Relaxed point defects in Pb4PtIr3O14 (R-3m)

Each is one defect in a periodic cell, named by the atoms that it adds and removes. Nearby atoms may have rearranged, and its site needn't be the most stable one. Unless it was free, the lattice is the bulk crystal's, which may come from another functional.

One O vacancy (Ir12O55Pb16Pt4), relaxed in r2SCAN:
87
Lattice="-7.2883 -4.2079 5.9266 0 8.4158 5.9266 -7.2883 4.2079 -5.9266" pbc="T T T"
Pb -10.901 2.122 -2.947
Pb -3.676 2.122 -2.947
Pb -7.288 8.379 -2.947
O -8.768 3.354 -2.533
O -5.809 3.354 -2.533
O -7.288 5.917 -2.533
O -7.288 1.701 -1.047
O -9.459 5.461 -1.047
O -5.117 5.461 -1.047
O -10.774 2.196 -0.663
O -3.803 2.196 -0.663
O -7.288 8.233 -0.663
Pb -10.904 0.025 0.003
Pb -3.673 0.025 0.003
Pb -12.719 3.169 0.003
Pb -9 3.22 0.046
Pb -5.576 3.22 0.046
Pb -1.858 3.169 0.003
Pb -7.288 6.185 0.046
Pb -9.104 9.431 0.003
Pb -5.473 9.431 0.003
O -13.068 0.871 1.003
O -8.785 0.855 1.027
O -5.792 0.855 1.027
O -1.508 0.871 1.003
O -10.941 4.588 1.027
O -3.636 4.588 1.027
O -9.444 7.181 1.027
O -5.133 7.181 1.027
O -7.288 10.882 1.003
O -10.931 0.392 2.499
O -3.646 0.392 2.499
O -9.47 2.949 2.536
O -5.107 2.949 2.536
O -12.414 2.961 2.499
O -2.162 2.961 2.499
O -7.288 6.727 2.536
O -8.772 9.271 2.499
O -5.805 9.271 2.499
Ir -12.749 1.055 2.936
Ir -1.828 1.055 2.936
Pb -7.288 4.208 2.864
Ir -7.288 10.513 2.936
Ir -9.112 1.036 2.975
Ir -5.465 1.036 2.975
Ir -10.947 4.215 2.975
Ir -3.63 4.215 2.975
Ir -9.124 7.373 2.975
Ir -5.453 7.373 2.975
O -8.778 -0.868 3.428
O -5.798 -0.868 3.428
O -7.288 1.693 3.435
O -12.429 5.455 3.428
O -9.466 5.465 3.435
O -5.111 5.465 3.435
O -2.148 5.455 3.428
O -10.939 8.036 3.428
O -3.638 8.036 3.428
O -7.288 -2.473 4.903
O -9.423 1.235 4.911
O -5.153 1.235 4.911
O -10.93 3.845 4.911
O -3.647 3.845 4.911
O -13.075 7.549 4.903
O -8.795 7.543 4.911
O -5.781 7.543 4.911
O -1.502 7.549 4.903
O -7.288 4.208 5.034
Pt -10.917 2.113 5.928
Pb -7.288 2.109 5.91
Pt -3.66 2.113 5.928
Pb -9.106 5.257 5.91
Pb -5.47 5.257 5.91
Pt -7.288 8.398 5.928
O -7.288 0.004 6.644
O -10.929 6.31 6.644
O -3.648 6.31 6.644
O -9.413 2.981 6.947
O -5.163 2.981 6.947
O -7.288 6.662 6.947
O -7.288 2.497 8.428
O -8.77 5.063 8.428
O -5.807 5.063 8.428
Ir -9.098 3.163 8.893
Ir -5.478 3.163 8.893
Ir -7.288 6.298 8.893
Pt -7.288 4.208 11.836
